Relaxed structures from a DFT study of interstitial F in amorphous Ga2O3

They can include metastable forms and reference structures, such as a clean host or a free molecule. Learned potentials proposed many of the starting structures, and made any amorphous part.

A periodic cell (FGa72O108, charge -1), relaxed in r2SCAN:
181
Lattice="12.9476 0 0 0 12.9476 0 0 0 12.9476" pbc="T T T"
O 0.164 8.602 0.006
Ga 2.133 1.11 0.083
O 10.484 0.424 0.348
O 12.146 6.008 0.29
O 2.655 7.064 0.261
Ga 2.029 8.784 0.296
Ga 12.245 10.221 0.442
O 6.022 11.607 0.423
Ga 9.226 4.844 0.46
Ga 6.476 5.925 0.477
O 4.288 9.657 0.552
O 0.392 0.895 0.729
O 0.197 3.606 0.92
Ga 6.253 9.747 0.881
O 10.433 3.592 1.037
O 7.529 4.498 1.027
O 8.204 9.66 0.993
Ga 6.961 2.61 1.054
O 3.599 3.863 1.082
Ga 3.281 11.108 1.162
O 5.519 1.341 1.348
Ga 10.042 1.848 1.444
Ga 3.571 5.722 1.391
O 9.454 6.421 1.429
Ga 11.236 6.938 1.604
O 6.749 7.429 1.553
O 10.541 8.672 1.619
O 2.658 1.529 1.844
O 1.932 9.963 1.768
Ga 8.56 8.009 1.895
Ga 5.626 12.588 1.948
Ga 0.172 1.93 2.245
Ga 4.251 2.523 2.175
O 12.032 10.834 2.192
O 8.363 1.904 2.252
Ga 0.408 4.834 2.262
O 2.09 5.585 2.556
O 3.916 12.098 2.605
O 5.949 3.315 2.733
O 5.998 9.694 2.719
O 11.328 1.524 2.769
O 4.927 5.977 2.755
O 12.227 6.194 2.973
Ga 5.417 7.874 2.988
O 3.572 8.084 3.037
Ga 10.667 9.848 3.07
O 6.939 12.241 3.191
O 0.866 0.476 3.374
Ga 2.765 0.509 3.501
O 0.331 3.363 3.477
Ga 0.037 11.8 3.479
Ga 7.834 0.84 3.605
Ga 6.166 4.879 3.6
O 8.3 8.479 3.704
Ga 2.409 9.436 3.657
O 9.255 10.907 3.685
Ga 7.403 10.343 3.805
O 3.957 1.984 3.944
Ga 2.63 6.689 3.918
O 7.742 5.611 4.213
O 1.336 7.984 4.175
O 11.384 8.606 4.195
O 1.43 10.875 4.278
Ga 10.717 1.956 4.45
O 10.089 3.645 4.398
Ga 12.712 7.171 4.538
O 9.383 0.681 4.663
O 11.632 11.891 4.732
O 5.783 7.627 4.807
O 6.95 1.738 4.97
Ga 5.278 2.525 5.109
Ga 7.679 7.33 5.053
Ga 0.124 3.631 5.25
O 5.541 4.384 5.314
Ga 9.098 4.81 5.282
O 0.562 5.497 5.347
O 3.515 9.796 5.29
Ga 9.765 11.743 5.322
O 2.744 0.094 5.39
O 3.153 5.924 5.446
O 6.575 10.175 5.468
O 9.584 6.695 5.702
O 11.996 1.594 5.848
Ga 10.554 8.319 5.828
Ga 2.39 11.247 5.904
O 1.686 3.135 6.139
Ga 5.064 8.985 6.052
O 9.881 9.949 6.233
O 8.044 12.292 6.175
Ga 8.167 1.162 6.346
O 12.137 7.499 6.319
Ga 12.184 12.692 6.325
Ga 4.723 5.682 6.389
Ga 2.604 1.574 6.539
O 4.431 1.903 6.633
O 11.828 4.077 6.573
Ga 2.054 4.967 6.67
O 7.502 7.47 6.897
O 0.708 11.802 6.864
O 8.46 4.694 7.032
Ga 6.768 11.282 7.02
O 9.543 2.132 7.066
Ga 12.224 5.845 7.139
O 10.57 12.267 7.141
O 4.763 7.348 7.221
Ga 11.269 2.608 7.482
O 3.713 4.498 7.468
O 7.149 1.983 7.69
Ga 9.043 6.427 7.729
O 5.542 9.895 7.727
O 3.003 11.099 7.733
Ga 9.895 10.711 7.946
O 0.882 5.616 8.001
O 5.621 12.525 7.986
Ga 5.479 1.437 8.065
O 1.883 1.002 8.173
Ga 7.514 8.826 8.155
Ga 8.501 3.25 8.272
O 10.844 6.012 8.301
O 9.405 8.293 8.343
O 8.048 10.605 8.297
Ga 1.643 12.113 8.476
Ga 4.523 11.236 8.807
O 12.176 1.735 8.855
O 10.236 3.471 9.114
F 3.105 6.278 9.145
Ga 4.888 7.117 9.067
Ga 3.834 4.144 9.282
O 5.5 5.352 9.348
O 4.521 2.305 9.402
O 1.828 3.53 9.442
O 10.933 10.211 9.409
O 8.671 5.93 9.525
O 6.577 7.949 9.46
Ga 0.976 1.911 9.584
Ga 0.926 5.115 9.796
O 0.688 11.327 9.814
O 7.471 3.442 9.863
Ga 10.291 8.513 9.933
Ga 10.534 5.298 10.039
O 3.234 12.401 10.018
Ga 10.708 1.926 10.134
Ga 7.127 5.197 10.192
O 8.949 1.269 10.344
O 5.243 10.789 10.514
Ga 11.899 11.243 10.646
Ga 4.133 0.96 10.67
O 12.307 4.752 10.679
O 11.33 7.274 10.677
O 4.215 7.811 10.705
O 11.123 12.901 10.82
O 5.99 0.585 10.874
O 1.313 6.549 10.945
O 1.035 0.902 11.149
Ga 7.221 2.098 11.107
O 3.442 4.67 11.059
Ga 7.278 7.944 11.132
O 8.89 8.783 11.141
Ga 1.838 11.558 11.325
Ga 3.153 6.488 11.459
Ga 4.425 9.439 11.58
Ga 6.401 11.863 11.553
O 11.614 2.361 11.682
O 2.506 9.789 11.677
O 8.26 11.667 11.706
O 10.021 4.782 11.775
O 7.281 6.223 11.77
Ga 12.721 7.067 11.835
Ga 9.275 0.302 11.904
O 3.437 1.972 12.009
O 6.276 9.072 12.111
Ga 12.252 0.66 12.227
O 6.059 3.19 12.229
O 10.858 10.338 12.168
Ga 4.305 3.67 12.332
O 0.109 11.489 12.262
Ga 9.072 10.128 12.395
Ga 11.77 4.047 12.525
O 8.045 1.626 12.703
O 2.796 12.298 12.797
O 4.78 5.78 12.885

A periodic cell (FGa72O108, charge -1), relaxed in HSE06:
181
Lattice="12.9476 0 0 0 12.9476 0 0 0 12.9476" pbc="T T T"
O 0.168 8.607 0
Ga 2.141 1.107 0.091
O 10.487 0.446 0.341
O 12.13 6.025 0.283
O 2.678 7.072 0.258
Ga 2.027 8.781 0.294
Ga 12.25 10.224 0.435
O 6.034 11.617 0.419
Ga 9.231 4.848 0.457
Ga 6.482 5.922 0.464
O 4.303 9.676 0.544
O 0.396 0.929 0.714
O 0.179 3.625 0.935
Ga 6.26 9.762 0.871
O 10.426 3.59 1.024
O 7.534 4.493 0.994
O 8.205 9.642 0.976
Ga 6.962 2.612 1.051
O 3.593 3.858 1.087
Ga 3.28 11.105 1.159
O 5.534 1.342 1.371
Ga 10.038 1.854 1.445
Ga 3.574 5.715 1.394
O 9.451 6.415 1.437
Ga 11.23 6.929 1.612
O 6.748 7.407 1.562
O 10.531 8.657 1.636
O 2.675 1.523 1.844
O 1.948 9.952 1.769
Ga 8.554 8.004 1.898
Ga 5.631 12.585 1.948
Ga 0.159 1.93 2.246
O 8.36 1.896 2.249
Ga 4.261 2.522 2.177
O 12.037 10.819 2.19
Ga 0.416 4.831 2.283
O 2.091 5.595 2.556
O 3.92 12.098 2.593
O 5.948 3.339 2.718
O 6.018 9.689 2.705
O 11.32 1.541 2.773
O 4.9 5.985 2.781
O 12.236 6.194 2.974
Ga 5.422 7.88 2.986
O 3.582 8.096 3.051
Ga 10.672 9.838 3.071
O 6.945 12.24 3.186
O 0.87 0.459 3.342
Ga 2.768 0.51 3.493
O 0.335 3.355 3.485
Ga 0.039 11.789 3.476
Ga 7.832 0.839 3.605
Ga 6.142 4.884 3.614
O 8.297 8.473 3.704
Ga 2.408 9.431 3.669
O 9.259 10.891 3.695
Ga 7.404 10.341 3.807
O 3.969 1.978 3.942
Ga 2.657 6.689 3.916
O 7.72 5.609 4.23
O 1.353 7.97 4.184
O 11.396 8.602 4.196
O 1.428 10.869 4.28
O 10.075 3.637 4.422
Ga 10.706 1.954 4.455
Ga 12.726 7.167 4.54
O 9.377 0.678 4.663
O 11.633 11.893 4.724
O 5.788 7.648 4.803
O 6.944 1.73 4.97
Ga 5.274 2.517 5.117
Ga 7.673 7.332 5.051
Ga 0.131 3.624 5.257
O 5.524 4.376 5.321
Ga 9.086 4.815 5.282
O 3.51 9.802 5.299
Ga 9.766 11.737 5.324
O 2.729 0.099 5.381
O 0.561 5.486 5.355
O 3.148 5.919 5.453
O 6.57 10.185 5.464
O 9.583 6.692 5.699
O 11.985 1.586 5.847
Ga 10.56 8.309 5.819
Ga 2.387 11.252 5.904
O 1.688 3.129 6.142
Ga 5.063 8.993 6.051
O 9.9 9.938 6.234
O 8.048 12.292 6.181
Ga 8.162 1.159 6.346
O 12.135 7.483 6.311
Ga 12.181 12.685 6.317
Ga 4.708 5.671 6.405
Ga 2.6 1.567 6.543
O 4.426 1.891 6.636
O 11.839 4.064 6.578
Ga 2.045 4.964 6.671
O 7.519 7.476 6.893
O 0.708 11.809 6.863
O 8.46 4.692 7.033
Ga 6.771 11.279 7.019
O 9.535 2.123 7.075
Ga 12.224 5.835 7.139
O 10.574 12.252 7.13
O 4.778 7.34 7.217
Ga 11.259 2.604 7.479
O 3.698 4.5 7.481
O 7.144 1.985 7.684
Ga 9.047 6.423 7.725
O 5.537 9.903 7.72
O 3.004 11.115 7.733
Ga 9.901 10.702 7.94
O 0.877 5.604 8.005
O 5.627 12.524 7.988
Ga 5.479 1.433 8.065
O 1.872 1 8.173
Ga 7.529 8.818 8.154
Ga 8.495 3.25 8.273
O 10.842 6.004 8.295
O 9.41 8.289 8.349
O 8.055 10.593 8.28
Ga 1.639 12.112 8.477
Ga 4.526 11.239 8.805
O 12.168 1.749 8.856
O 10.227 3.471 9.112
F 3.103 6.303 9.143
Ga 4.89 7.12 9.065
Ga 3.832 4.137 9.288
O 5.498 5.355 9.341
O 4.518 2.299 9.397
O 10.93 10.22 9.412
O 1.823 3.53 9.464
O 8.671 5.924 9.516
O 6.579 7.954 9.454
Ga 0.968 1.912 9.582
Ga 0.921 5.115 9.8
O 0.689 11.327 9.815
O 7.466 3.442 9.865
Ga 10.294 8.521 9.933
Ga 10.532 5.296 10.035
O 3.237 12.403 10.024
Ga 10.705 1.937 10.135
Ga 7.125 5.2 10.178
O 8.956 1.277 10.354
O 5.241 10.794 10.515
Ga 11.9 11.252 10.649
Ga 4.131 0.961 10.671
O 12.302 4.763 10.678
O 11.343 7.289 10.661
O 4.22 7.812 10.707
O 11.129 12.908 10.826
O 5.987 0.587 10.874
O 1.312 6.539 10.956
O 1.028 0.904 11.139
Ga 7.215 2.101 11.111
O 3.457 4.678 11.057
Ga 7.278 7.952 11.125
O 8.889 8.788 11.135
Ga 1.838 11.556 11.325
Ga 3.151 6.492 11.455
Ga 6.404 11.869 11.549
Ga 4.428 9.44 11.58
O 11.616 2.377 11.674
O 2.513 9.791 11.685
O 8.262 11.674 11.712
O 10.026 4.8 11.775
O 7.266 6.231 11.753
Ga 12.716 7.072 11.831
Ga 9.274 0.31 11.908
O 3.432 1.97 12.007
O 6.276 9.071 12.11
Ga 12.259 0.684 12.213
O 6.044 3.174 12.235
O 10.859 10.34 12.172
Ga 4.299 3.671 12.339
O 0.11 11.486 12.258
Ga 9.074 10.13 12.389
Ga 11.768 4.059 12.526
O 8.039 1.626 12.701
O 2.782 12.294 12.801
O 4.785 5.758 12.9
